Relaxed structures from a DFT study of gaseous GeCl3(OH); name: trichloro(hydroxy)germane

They can include metastable forms and fragments. An ion may have rearranged or come apart. Learned potentials proposed many of the starting structures.

The neutral form of GeCl3(OH) (3 Cl, 1 Ge, 1 H and 1 O atoms, singlet), relaxed in ωB97X-D3(BJ):
6
pbc="F F F"
Ge 0.228 -0.083 -0.217
Cl 0.801 -1.942 -1.013
Cl -0.429 1.203 -1.766
Cl 1.872 0.838 0.748
O -1.062 -0.405 0.915
H -1.41 0.389 1.333

The cation of GeCl3(OH) (3 Cl, 1 Ge, 1 H and 1 O atoms, charge +1, doublet), relaxed in ωB97X-D3(BJ):
6
pbc="F F F"
Ge 0.079 0.118 -0.17
Cl 1.127 -1.56 -1.082
Cl -0.437 1.625 -1.47
Cl 2.106 0.241 0.616
O -1.002 -0.423 1.037
H -1.872 -0.001 1.069

The anion of GeCl3(OH) (3 Cl, 1 Ge, 1 H and 1 O atoms, charge -1, doublet), relaxed in ωB97X-D3(BJ):
6
pbc="F F F"
Ge 0.166 -0.257 -0.47
Cl -1.47 -1.189 -1.822
Cl 0.241 1.83 -1.256
Cl 2.2 -0.305 0.822
O -0.865 -0.13 0.995
H -0.271 0.051 1.731
